Relaxed structures: P4/nmm LaOBr(001) on P4/nmm TmOI(001)

4 cells of LaOBr(001) on 5 of TmOI(001), with [010] along [120]; the film is strained by +4.0% and +4.0% in the plane and −5.0% along its normal. The learned potential PET-MAD placed the film on the substrate, for up to three pairs of terminations. DFT then relaxed up to 6 Å on each side of the interface, with the rest of the substrate held and the rest of the film rigid, and the same atoms of each slab alone.

The interface (24 Br, 20 I, 24 La, 44 O and 20 Tm atoms), relaxed in r2SCAN+rVV10:
132
Lattice="3.8527 7.7054 0 -7.7054 3.8527 0 0 0 51.2" pbc="T T F"
I -5.78 3.851 6.572
I -1.927 3.851 6.572
I 1.925 3.851 6.572
I -1.927 7.704 6.572
I 1.925 7.704 6.572
Tm 0.001 1.924 8.493
Tm -3.852 5.777 8.493
Tm 0.001 5.777 8.493
Tm -3.852 9.63 8.493
Tm 0.001 9.63 8.493
O -1.926 1.925 9.608
O -7.704 3.851 9.608
O -3.851 3.851 9.608
O 0.001 3.851 9.608
O -5.778 5.777 9.608
O -1.926 5.777 9.608
O 1.927 5.778 9.608
O -3.851 7.704 9.608
O 0.001 7.704 9.608
O -1.926 9.63 9.608
Tm -5.779 3.853 10.72
Tm -1.926 3.853 10.72
Tm 1.926 3.853 10.72
Tm -1.926 7.705 10.72
Tm 1.926 7.705 10.72
I -3.853 1.926 12.612
I 0 1.926 12.612
I -3.853 5.779 12.612
I 0 5.779 12.612
I -3.853 9.632 12.612
I -5.779 3.853 15.849
I -1.926 3.853 15.849
I 1.926 3.853 15.849
I -1.926 7.705 15.849
I 1.926 7.705 15.849
Tm -3.85 1.927 17.736
Tm 0.001 1.929 17.737
Tm -3.851 5.778 17.738
Tm -0.001 5.779 17.739
Tm -3.852 9.632 17.732
O 0 0.002 18.785
O -1.926 1.928 18.795
O -3.85 3.854 18.797
O 0 3.853 18.798
O -5.778 5.78 18.797
O -1.925 5.778 18.8
O 1.926 5.779 18.788
O -3.851 7.704 18.787
O 0.001 7.706 18.797
O -1.923 9.632 18.784
Tm -5.78 3.85 19.847
Tm -5.776 7.708 19.85
Tm -1.928 7.709 19.849
Tm 1.93 7.705 19.848
Tm -1.925 3.852 19.858
I -3.864 1.942 21.748
I -0.018 1.909 21.749
I -3.841 9.631 21.686
I -3.841 5.797 21.759
I 0.024 5.765 21.762
Br -2.067 3.926 25.273
Br -5.914 5.868 25.321
Br -0.165 7.79 25.319
Br -4.017 9.731 25.385
La -1.118 1.057 26.842
La -4.963 2.98 26.843
La 0.806 4.902 26.841
La -3.04 6.825 26.842
O -3.039 2.018 27.946
O -0.155 2.979 27.946
O -3.997 4.899 27.946
O -1.118 5.86 27.946
O -6.89 3.948 27.951
O 1.766 6.834 27.953
O -4.97 7.788 27.952
O -2.074 8.754 27.951
La -4.005 9.72 29.049
La -2.077 3.94 29.066
La -5.931 5.867 29.059
La -0.152 7.793 29.059
Br -1.114 1.051 30.498
Br -4.967 2.977 30.498
Br 0.812 4.903 30.498
Br -3.041 6.83 30.498
Br -2.078 3.94 32.409
Br -5.931 5.866 32.409
Br -0.152 7.793 32.409
Br -4.005 9.719 32.409
La -1.117 1.051 33.857
La -4.97 2.977 33.857
La 0.81 4.904 33.857
La -3.043 6.83 33.857
O -3.043 2.014 34.972
O -0.155 2.978 34.968
O -6.896 3.94 34.972
O -4.008 4.904 34.968
O -1.117 5.866 34.972
O 1.771 6.831 34.968
O -4.97 7.793 34.972
O -2.082 8.757 34.968
La -2.08 3.942 36.083
La -5.933 5.868 36.083
La -0.154 7.795 36.083
La -4.007 9.721 36.083
Br -1.114 1.051 37.53
Br -4.967 2.977 37.53
Br 0.812 4.903 37.53
Br -3.041 6.83 37.53
Br -2.078 3.94 39.441
Br -5.931 5.866 39.441
Br -0.152 7.793 39.441
Br -4.005 9.719 39.441
La -1.12 1.054 40.889
La -4.973 2.98 40.889
La 0.807 4.907 40.889
La -3.046 6.833 40.889
O -3.037 2.015 42.007
O -0.153 2.979 42.005
O -6.889 3.941 42.007
O -4.006 4.906 42.005
O -1.11 5.867 42.007
O 1.773 6.832 42.005
O -4.963 7.794 42.007
O -2.08 8.758 42.005
La -2.079 3.94 43.116
La -5.932 5.866 43.116
La -0.153 7.792 43.116
La -4.005 9.719 43.116
Br -1.115 1.051 44.651
Br -4.967 2.977 44.651
Br 0.812 4.904 44.651
Br -3.041 6.83 44.651

The strained slab of P4/nmm LaOBr(001) alone (24 Br, 24 La and 24 O atoms), relaxed in r2SCAN+rVV10:
72
Lattice="3.8527 7.7054 0 -7.7054 3.8527 0 0 0 33.6" pbc="T T F"
Br -2.073 3.938 7.118
Br -5.925 5.865 7.118
Br -0.146 7.791 7.118
Br -3.999 9.718 7.118
La -1.109 1.052 8.655
La -4.961 2.978 8.655
La 0.818 4.905 8.655
La -3.035 6.831 8.655
O -3.034 2.014 9.766
O -0.142 2.977 9.763
O -6.887 3.94 9.766
O -3.995 4.903 9.763
O -1.108 5.867 9.766
O 1.784 6.83 9.763
O -4.96 7.793 9.766
O -2.069 8.756 9.763
La -2.07 3.941 10.88
La -5.923 5.867 10.88
La -0.144 7.794 10.88
La -3.997 9.72 10.88
Br -1.106 1.048 12.328
Br -4.958 2.974 12.328
Br 0.821 4.901 12.328
Br -3.032 6.827 12.328
Br -2.07 3.937 14.239
Br -5.923 5.864 14.239
Br -0.143 7.79 14.239
Br -3.996 9.716 14.239
La -1.108 1.048 15.687
La -4.961 2.975 15.687
La 0.818 4.901 15.687
La -3.034 6.827 15.687
O -3.035 2.011 16.802
O -0.147 2.975 16.798
O -6.888 3.937 16.802
O -3.999 4.902 16.798
O -1.108 5.864 16.802
O 1.78 6.828 16.798
O -4.961 7.79 16.802
O -2.073 8.755 16.798
La -2.072 3.939 17.913
La -5.924 5.865 17.913
La -0.145 7.792 17.913
La -3.998 9.718 17.913
Br -1.106 1.048 19.36
Br -4.958 2.974 19.36
Br 0.821 4.901 19.36
Br -3.032 6.827 19.36
Br -2.07 3.937 21.271
Br -5.923 5.864 21.271
Br -0.143 7.79 21.271
Br -3.996 9.716 21.271
La -1.111 1.051 22.719
La -4.964 2.978 22.719
La 0.815 4.904 22.719
La -3.038 6.83 22.719
O -3.028 2.012 23.837
O -0.145 2.977 23.835
O -6.881 3.938 23.837
O -3.998 4.903 23.835
O -1.102 5.865 23.837
O 1.782 6.83 23.835
O -4.954 7.791 23.837
O -2.071 8.756 23.835
La -2.07 3.937 24.946
La -5.923 5.863 24.946
La -0.144 7.79 24.946
La -3.997 9.716 24.946
Br -1.106 1.048 26.482
Br -4.959 2.974 26.482
Br 0.82 4.901 26.482
Br -3.032 6.827 26.482
